Relaxed crystal structures

KI (Pm-3m), relaxed in PBE:
{"group": "Pm-3m", "cell": {"a": 4.342}, "sites": [["K", "1a", 0, 0, 0], ["I", "1b", 0.5, 0.5, 0.5]]}

KI (Cmcm), relaxed in PBE:
{"group": "Cmcm", "cell": {"a": 4.636, "b": 13.957, "c": 5.475}, "sites": [["K", "4c", 0, 0.3777, 0.25], ["I", "4c", 0, 0.1227, 0.25]]}

KI (P63/mmc), relaxed in PBE:
{"group": "P6_3/mmc", "cell": {"a": 4.97, "c": 8.679}, "sites": [["K", "2a", 0, 0, 0], ["I", "2c", "1/3", "2/3", 0.25]]}

KI (Fd-3m), relaxed in PBE:
{"group": "Fd-3m", "origin": 1, "cell": {"a": 8.823}, "sites": [["I", "8a", 0, 0, 0], ["K", "8b", 0.5, 0.5, 0.5]]}

KI (I41/amd), relaxed in PBE:
{"group": "I4_1/amd", "origin": 1, "cell": {"a": 4.914, "c": 16.605}, "sites": [["I", "4a", 0, 0, 0], ["K", "4b", 0, 0, 0.5]]}
